Relaxed surfaces of Ni3Mn2Sb2 (P-4m2)

Miller indices refer to the conventional cell with roughly a = 4.2 Å, c = 6.0 Å. A slab's termination, or an adsorbate's site, needn't be the most stable one. Unless it was free, the lattice is the bulk crystal's, which may come from another functional.

A (100) slab (4 Mn, 6 Ni and 4 Sb atoms, net moment 17.4 μB), relaxed in RPBE with the first 7 atoms held:
14
Lattice="4.2468 0 0 0 6.1527 0 0 0 20.6503" pbc="T T F"
Sb 2.123 4.597 5.76
Mn 2.123 1.516 5.913
Ni 0 6.107 6.114
Ni 2.123 0 8.013
Sb 0 1.593 8.013
Ni 2.123 3.076 8.013
Mn 0 4.57 8.013
Ni 0 0.002 10.142
Mn 2.123 1.588 10.124
Sb 2.123 4.528 10.145
Ni 2.123 0.015 12.101
Ni 2.123 3.027 12.203
Mn 0 4.57 12.283
Sb 0 1.512 12.429

A (100) slab (4 Mn, 6 Ni and 4 Sb atoms, net moment 17.4 μB), relaxed in RPBE with the first 7 atoms held:
14
Lattice="4.2468 0 0 0 6.1527 0 0 0 20.6503" pbc="T T F"
Sb 0 1.524 5.728
Mn 0 4.58 5.865
Ni 2.123 0.02 6.034
Ni 2.123 3.043 5.958
Ni 0 0 8.013
Mn 2.123 1.583 8.013
Sb 2.123 4.56 8.013
Sb 0 1.654 10.078
Mn 0 4.546 10.12
Ni 2.123 3.149 10.189
Ni 2.123 6.045 10.16
Ni 0 6.132 11.966
Mn 2.123 1.519 12.179
Sb 2.123 4.633 12.443

A (100) slab with C added as an adsorbate (1 C, 8 Mn, 12 Ni and 8 Sb atoms, net moment 32.3 μB), relaxed in RPBE with the first 14 atoms held:
29
Lattice="4.2468 6.1527 0 -4.2468 6.1527 0 0 0 20.6503" pbc="T T F"
Sb -2.123 4.597 5.76
Sb 2.123 4.597 5.76
Mn -2.123 7.669 5.913
Mn 2.123 7.669 5.913
Ni 0 6.107 6.114
Ni 0 12.26 6.114
Sb 0 1.593 8.013
Ni -2.123 3.076 8.013
Ni 2.123 3.076 8.013
Mn 0 4.57 8.013
Ni -2.123 6.153 8.013
Ni 2.123 6.153 8.013
Sb 0 7.746 8.013
Mn 0 10.722 8.013
Sb -2.123 4.576 10.098
Ni 0.034 6.147 10.113
Ni 4.213 6.147 10.113
Mn 2.123 7.739 10.103
Sb 2.123 4.501 10.154
Mn -2.123 7.658 10.25
Ni 2.123 6.135 12.055
Ni 2.123 3.131 12.235
Sb -0.043 1.613 12.341
Sb 0.043 7.766 12.341
Ni 2.123 9.208 12.27
Mn -0.203 4.816 12.413
Mn 0.203 10.969 12.413
Ni -2.123 6.62 12.827
C -2.123 4.794 12.94

A (100) slab (8 Mn, 12 Ni and 8 Sb atoms, net moment 34.7 μB), relaxed in RPBE with the first 14 atoms held:
28
Lattice="4.2468 6.1527 0 -4.2468 6.1527 0 0 0 20.6503" pbc="T T F"
Sb -2.123 4.597 5.76
Sb 2.123 4.597 5.76
Mn -2.123 7.669 5.913
Mn 2.123 7.669 5.913
Ni 0 6.107 6.114
Ni 0 12.26 6.114
Sb 0 1.593 8.013
Ni -2.123 3.076 8.013
Ni 2.123 3.076 8.013
Mn 0 4.57 8.013
Ni -2.123 6.153 8.013
Ni 2.123 6.153 8.013
Sb 0 7.746 8.013
Mn 0 10.722 8.013
Ni 0 0.003 10.147
Sb -2.123 4.528 10.144
Sb 2.123 4.529 10.144
Ni 0 6.155 10.147
Mn -2.123 7.74 10.122
Mn 2.123 7.739 10.12
Ni -2.123 6.173 12.094
Ni 2.123 6.176 12.094
Ni -2.123 9.172 12.198
Ni 2.123 9.169 12.196
Mn 0 4.565 12.28
Mn 0 10.718 12.28
Sb 0.001 1.511 12.441
Sb -0.001 7.664 12.441

A (100) slab with O added as an adsorbate (8 Mn, 12 Ni, 1 O and 8 Sb atoms, net moment 33.5 μB), relaxed in RPBE with the first 14 atoms held:
29
Lattice="4.2468 6.1527 0 -4.2468 6.1527 0 0 0 20.6503" pbc="T T F"
Sb -2.123 4.597 5.76
Sb 2.123 4.597 5.76
Mn -2.123 7.669 5.913
Mn 2.123 7.669 5.913
Ni 0 6.107 6.114
Ni 0 12.26 6.114
Sb 0 1.593 8.013
Ni -2.123 3.076 8.013
Ni 2.123 3.076 8.013
Mn 0 4.57 8.013
Ni -2.123 6.153 8.013
Ni 2.123 6.153 8.013
Sb 0 7.746 8.013
Mn 0 10.722 8.013
Sb -2.129 4.549 10.092
Mn 2.119 7.709 10.127
Mn -2.127 7.787 10.119
Sb 2.119 4.544 10.16
Ni -4.235 6.154 10.166
Ni -0.023 6.154 10.166
Ni 2.113 6.091 12.14
Ni -2.133 6.377 12.139
Ni 2.114 3.093 12.233
Ni 2.114 9.128 12.165
Sb -0.038 1.566 12.376
Sb 0.02 7.719 12.376
Mn -0.191 4.654 12.497
Mn 0.172 10.806 12.497
O -2.134 4.684 13.203

A (100) slab with O added as an adsorbate (8 Mn, 12 Ni, 1 O and 8 Sb atoms, net moment 34.3 μB), relaxed in RPBE with the first 14 atoms held:
29
Lattice="4.2468 6.1527 0 -4.2468 6.1527 0 0 0 20.6503" pbc="T T F"
Sb 0 1.524 5.728
Sb 0 7.677 5.728
Mn 0 4.58 5.865
Mn 0 10.733 5.865
Ni -2.123 6.173 6.034
Ni 2.123 6.173 6.034
Ni -2.123 9.196 5.958
Ni 2.123 9.196 5.958
Ni 0 0 8.013
Sb -2.123 4.56 8.013
Sb 2.123 4.56 8.013
Ni 0 6.153 8.013
Mn -2.123 7.736 8.013
Mn 2.123 7.736 8.013
Sb -0.002 1.643 9.946
Mn -0.002 4.583 10.136
Sb -0.003 7.81 10.148
Mn -0.004 10.702 10.112
Ni -2.11 3.117 10.181
Ni 2.105 3.115 10.181
Ni -2.137 6.195 10.248
Ni 2.129 6.199 10.251
Ni -0.004 6.13 12.007
Ni -0.005 12.212 11.993
Sb -2.101 4.623 12.395
Sb 2.092 4.621 12.394
Mn -2.479 7.855 12.41
Mn 2.473 7.86 12.408
O -0.003 1.513 13.162

A (100) slab (8 Mn, 12 Ni and 8 Sb atoms, net moment 34.6 μB), relaxed in RPBE with the first 14 atoms held:
28
Lattice="4.2468 6.1527 0 -4.2468 6.1527 0 0 0 20.6503" pbc="T T F"
Sb 0 1.524 5.728
Sb 0 7.677 5.728
Mn 0 4.58 5.865
Mn 0 10.733 5.865
Ni -2.123 6.173 6.034
Ni 2.123 6.173 6.034
Ni -2.123 9.196 5.958
Ni 2.123 9.196 5.958
Ni 0 0 8.013
Sb -2.123 4.56 8.013
Sb 2.123 4.56 8.013
Ni 0 6.153 8.013
Mn -2.123 7.736 8.013
Mn 2.123 7.736 8.013
Sb -0.001 1.653 10.087
Mn -0.001 4.549 10.126
Sb -0.001 7.805 10.089
Mn -0.001 10.699 10.123
Ni -2.124 3.152 10.192
Ni 2.122 3.152 10.192
Ni -2.125 6.047 10.152
Ni 2.123 6.047 10.153
Ni -0.001 6.141 11.982
Ni -0.001 12.292 11.978
Mn -2.126 7.671 12.19
Mn 2.125 7.671 12.19
Sb -2.124 4.642 12.443
Sb 2.122 4.642 12.443
